Relaxed structures from a DFT study of the aqueous cleavage of the Ge-O bond of GeH2(GeH3)-OH (a cluster model of germanium) by H3PO4; 3 further explicit waters

They can include metastable forms and fragments. Learned potentials proposed many of the starting structures.

The reactants' complex (2 Ge, 15 H, 8 O and 1 P atoms, singlet), relaxed in B3LYP-D4 in a continuum of water:
26
pbc="F F F"
Ge 0.21 2.718 2.408
Ge -1.605 1.361 1.501
O -0.987 -0.399 1.388
O 1.538 -0.635 0.841
P 2.125 0.201 -0.359
O 0.999 1.185 -0.841
O 2.402 -0.83 -1.517
O 3.359 0.931 0.009
O -0.832 0.331 -2.438
O -1.595 -1.749 -0.871
O 0.741 -2.791 -1.8
H 1.274 1.784 3.008
H 0.843 3.581 1.304
H -0.343 3.636 3.515
H -2.001 1.655 0.047
H -2.847 1.261 2.406
H -1.145 -0.886 2.214
H 0.548 -0.537 1.042
H -1.474 -1.312 0.011
H -2.461 -2.183 -0.853
H 1.02 -3.553 -1.269
H -0.438 -0.019 -3.252
H -1.214 -0.455 -1.973
H 0.284 0.82 -1.475
H 1.736 -1.598 -1.615
H -0.135 -2.517 -1.429

The products' complex (2 Ge, 15 H, 8 O and 1 P atoms, singlet), relaxed in B3LYP-D4 in a continuum of water:
26
pbc="F F F"
Ge -0.258 1.041 2.61
Ge -1.952 -0.163 1.34
O -2.345 1.204 -2.595
O -1.08 -1.346 0.182
P -0.144 -1.064 -1.036
O 0.699 0.157 -0.823
O -1.025 -0.997 -2.33
O 0.667 -2.377 -1.28
O -0.563 2.571 -1.075
O 2.58 -2.772 0.393
O 2.932 -0.108 0.732
H 0.853 0.057 3.013
H 0.331 2.191 1.779
H -0.926 1.608 3.877
H -2.784 -1.166 2.153
H -2.839 0.686 0.415
H -2.324 1.543 -3.503
H -1.563 -0.135 -2.46
H 3.363 -3.168 -0.022
H -1.774 1.821 -2.065
H 1.43 -2.567 -0.619
H -0.048 1.743 -0.919
H -0.891 2.823 -0.198
H 2.83 -1.83 0.592
H 2.713 0.171 1.635
H 2.116 0.077 0.206

An intermediate (2 Ge, 15 H, 8 O and 1 P atoms, singlet), relaxed in B3LYP-D4 in a continuum of water:
26
pbc="F F F"
Ge -1.282 2.217 -0.146
Ge -0.255 0.523 -1.556
O -2.589 -0.329 -1.851
O 3.643 1.751 -0.015
P 2.413 0.74 0
O 1.557 0.851 1.218
O 1.636 0.97 -1.316
O 3.21 -0.611 -0.083
O 1.779 -2.69 0.507
O -2.68 -1.395 0.659
O -0.143 -1.202 1.784
H -1.686 1.624 1.213
H -2.542 2.759 -0.851
H -0.286 3.371 0.069
H -0.157 -0.936 -1.111
H -0.28 0.732 -3.073
H -3.253 0.372 -1.942
H 3.393 2.69 -0.065
H 0.408 -0.392 1.629
H -2.728 -0.709 -0.945
H 2.66 -1.445 0.128
H 1.399 -3.09 -0.291
H 1.014 -2.276 0.98
H -3.284 -0.922 1.252
H -1.786 -1.276 1.061
H -0.161 -1.326 2.745
